Relaxed structures: Pm-3m NdCd(110) on P63/mmc BN(0001)

4 cells of NdCd(110) on 15 of BN(0001), with [001] along [11-20]; the film is strained by +0.2% and −1.8% in the plane and +1.3% along its normal. The learned potential PET-MAD placed the film on the substrate, for up to three pairs of terminations. DFT then relaxed up to 6 Å on each side of the interface, with the rest of the substrate held and the rest of the film rigid, and the same atoms of each slab alone.

The interface (90 B, 20 Cd, 90 N and 20 Nd atoms), relaxed in r2SCAN+rVV10:
220
Lattice="-7.5069 0 0 3.7534 -10.8352 0 0 0 44.8" pbc="T T F"
N -2.486 -10.113 6.895
N 0.016 -10.113 6.895
N 2.519 -10.113 6.895
B -3.737 -9.39 6.895
B -1.235 -9.39 6.895
B 1.268 -9.39 6.895
N -3.737 -7.946 6.895
N -1.235 -7.946 6.895
N 1.268 -7.946 6.895
B -4.988 -7.223 6.895
B -2.486 -7.223 6.895
B 0.017 -7.223 6.895
N -4.988 -5.779 6.895
N -2.486 -5.779 6.895
N 0.016 -5.779 6.895
B -3.737 -5.056 6.895
B -1.235 -5.056 6.895
B 1.268 -5.056 6.895
N -6.239 -3.611 6.895
N -3.737 -3.611 6.895
N -1.235 -3.611 6.895
B -4.988 -2.889 6.895
B -2.486 -2.889 6.895
B 0.017 -2.889 6.895
N -4.988 -1.444 6.895
N -2.486 -1.444 6.895
N 0.016 -1.444 6.895
B -6.239 -0.722 6.895
B -3.737 -0.722 6.895
B -1.234 -0.722 6.895
B -2.512 -10.122 10.218
B -0.01 -10.122 10.218
B 2.493 -10.122 10.218
N -3.763 -9.4 10.218
N -1.261 -9.4 10.218
N 1.241 -9.4 10.218
B -3.763 -7.955 10.218
B -1.261 -7.955 10.218
B 1.242 -7.955 10.218
N -2.512 -7.233 10.218
N -0.01 -7.233 10.218
N 2.493 -7.233 10.218
B -5.014 -5.788 10.218
B -2.512 -5.788 10.218
B -0.01 -5.788 10.218
N -3.763 -5.066 10.218
N -1.261 -5.066 10.218
N 1.241 -5.066 10.218
B -3.763 -3.621 10.218
B -1.261 -3.621 10.218
B 1.242 -3.621 10.218
N -5.014 -2.898 10.218
N -2.512 -2.898 10.218
N -0.01 -2.898 10.218
B -5.014 -1.454 10.218
B -2.512 -1.454 10.218
B -0.01 -1.454 10.218
N -6.266 -0.732 10.218
N -3.763 -0.732 10.218
N -1.261 -0.732 10.218
N -2.502 -10.113 13.587
N 0 -10.113 13.587
N 2.502 -10.113 13.587
B -3.753 -9.39 13.587
B -1.251 -9.39 13.587
B 1.251 -9.39 13.587
N -3.753 -7.946 13.587
N -1.251 -7.946 13.587
N 1.251 -7.946 13.587
B -2.502 -7.223 13.587
B 0 -7.223 13.587
B 2.502 -7.223 13.587
N -5.005 -5.779 13.587
N -2.502 -5.779 13.587
N 0 -5.779 13.587
B -3.753 -5.056 13.587
B -1.251 -5.056 13.587
B 1.251 -5.056 13.587
N -3.753 -3.612 13.587
N -1.251 -3.612 13.587
N 1.251 -3.612 13.587
B -5.005 -2.889 13.587
B -2.502 -2.889 13.587
B 0 -2.889 13.587
N -5.005 -1.445 13.587
N -2.502 -1.445 13.587
N 0 -1.445 13.587
B -6.256 -0.722 13.587
B -3.753 -0.722 13.587
B -1.251 -0.722 13.587
B -2.502 -10.113 16.822
B 0 -10.113 16.822
B 2.502 -10.113 16.822
N -3.753 -9.39 16.822
N -1.251 -9.39 16.822
N 1.251 -9.39 16.822
B -3.753 -7.946 16.822
B -1.251 -7.946 16.822
B 1.251 -7.946 16.822
N -2.502 -7.223 16.822
N 0 -7.223 16.822
N 2.502 -7.223 16.822
B -5.005 -5.779 16.822
B -2.502 -5.779 16.822
B 0 -5.779 16.822
N -3.753 -5.056 16.822
N -1.251 -5.056 16.822
N 1.251 -5.056 16.822
B -3.753 -3.612 16.822
B -1.251 -3.612 16.822
B 1.251 -3.612 16.822
N -5.005 -2.889 16.822
N -2.502 -2.889 16.822
N 0 -2.889 16.822
B -5.005 -1.445 16.822
B -2.502 -1.445 16.822
B 0 -1.445 16.822
N -6.256 -0.722 16.822
N -3.753 -0.722 16.822
N -1.251 -0.722 16.822
N -2.496 -10.118 20.097
N 0.005 -10.119 20.097
N 2.508 -10.118 20.105
B -3.748 -9.396 20.108
B -1.246 -9.396 20.099
B 1.256 -9.396 20.108
N -3.748 -7.951 20.115
N -1.245 -7.951 20.104
N 1.256 -7.951 20.114
B -4.999 -7.23 20.116
B -2.497 -7.229 20.111
B 0.006 -7.228 20.111
N -4.999 -5.785 20.122
N -2.497 -5.784 20.119
N 0.006 -5.783 20.119
B -3.749 -5.062 20.124
B -1.246 -5.063 20.12
B 1.258 -5.061 20.124
N -6.25 -3.616 20.122
N -3.748 -3.617 20.122
N -1.246 -3.618 20.122
B -4.999 -2.894 20.114
B -2.497 -2.895 20.118
B 0.005 -2.895 20.118
N -2.496 -1.45 20.114
N 0.005 -1.45 20.114
N -4.999 -1.449 20.107
B -6.251 -0.727 20.104
B -3.747 -0.727 20.104
B -1.245 -0.726 20.108
B -2.506 -10.11 23.312
B 0 -10.11 23.305
N -3.757 -9.397 23.332
N -1.253 -9.395 23.264
N 1.251 -9.396 23.33
B -1.253 -7.953 23.309
B -5.006 -1.442 23.315
N -6.253 -0.725 23.325
N -3.758 -0.725 23.314
B 2.5 -10.11 23.399
N -2.497 -7.229 23.427
N -0.009 -7.228 23.425
B -5.007 -5.776 23.431
B -2.508 -5.777 23.403
B 0.002 -5.777 23.402
N -3.757 -5.061 23.363
N -1.253 -5.067 23.391
N 1.251 -5.06 23.358
B -1.253 -3.62 23.437
B -2.513 -1.444 23.417
B 0.008 -1.444 23.428
B -3.75 -7.959 23.488
B 1.244 -7.958 23.487
B -3.753 -3.622 23.455
B 1.248 -3.622 23.456
N -5.005 -2.888 23.473
N -2.499 -2.891 23.453
N -0.006 -2.892 23.458
N -1.253 -0.73 23.473
N 2.5 -7.226 23.573
Nd -1.253 -7.235 26.131
Nd -1.257 -1.882 26.192
Nd -5.012 -1.831 26.244
Nd 2.5 -7.26 26.54
Cd -3.137 -9.972 26.825
Cd 0.624 -9.975 26.822
Cd -3.114 -4.547 26.849
Cd 0.604 -4.549 26.845
Cd -3.117 -1.872 29.009
Cd 0.605 -1.873 29.01
Cd -3.025 -7.29 29.113
Cd 0.514 -7.291 29.117
Nd -1.258 -10.009 29.356
Nd 2.497 -10.011 29.374
Nd -5.013 -4.562 29.385
Nd -1.258 -4.571 29.381
Cd -3.135 -9.994 32.052
Cd 0.619 -9.994 32.052
Nd -1.258 -7.285 32.052
Nd 2.495 -7.285 32.052
Cd -3.135 -4.576 32.052
Cd 0.619 -4.576 32.052
Nd -5.011 -1.867 32.052
Nd -1.258 -1.867 32.052
Nd -1.266 -9.996 34.792
Nd 2.488 -9.996 34.792
Nd -5.019 -4.578 34.792
Nd -1.266 -4.578 34.792
Cd -3.129 -7.281 35.112
Cd 0.625 -7.281 35.112
Cd -3.129 -1.863 35.112
Cd 0.625 -1.863 35.112
Cd -3.133 -9.99 37.527
Cd 0.62 -9.99 37.527
Cd -3.133 -4.572 37.527
Cd 0.62 -4.572 37.527
Nd -1.26 -7.284 37.838
Nd 2.493 -7.284 37.838
Nd -5.014 -1.867 37.838
Nd -1.26 -1.867 37.838

The strained slab of Pm-3m NdCd(110) alone (20 Cd and 20 Nd atoms), relaxed in r2SCAN+rVV10:
40
Lattice="-7.5069 0 0 3.7534 -10.8352 0 0 0 25.6" pbc="T T F"
Cd -3.131 -9.973 7.377
Cd 0.622 -9.973 7.377
Nd -1.255 -7.264 7.434
Nd 2.498 -7.264 7.434
Cd -3.131 -4.556 7.377
Cd 0.622 -4.556 7.377
Nd -5.009 -1.847 7.434
Nd -1.255 -1.847 7.434
Nd -1.255 -9.975 10.037
Nd 2.498 -9.975 10.037
Nd -5.008 -4.558 10.037
Nd -1.255 -4.558 10.037
Cd -3.132 -7.267 10.08
Cd 0.622 -7.267 10.08
Cd -3.132 -1.849 10.08
Cd 0.622 -1.849 10.08
Cd -3.132 -9.976 12.784
Cd 0.622 -9.976 12.784
Nd -1.255 -7.267 12.784
Nd 2.498 -7.267 12.784
Cd -3.132 -4.558 12.784
Cd 0.622 -4.558 12.784
Nd -5.008 -1.849 12.784
Nd -1.255 -1.849 12.784
Nd -1.263 -9.978 15.523
Nd 2.491 -9.978 15.523
Nd -5.016 -4.56 15.523
Nd -1.263 -4.56 15.523
Cd -3.126 -7.262 15.843
Cd 0.628 -7.262 15.843
Cd -3.126 -1.845 15.843
Cd 0.628 -1.845 15.843
Cd -3.13 -9.972 18.259
Cd 0.623 -9.972 18.259
Cd -3.13 -4.554 18.259
Cd 0.623 -4.554 18.259
Nd -1.257 -7.266 18.569
Nd 2.496 -7.266 18.569
Nd -5.011 -1.849 18.569
Nd -1.257 -1.849 18.569
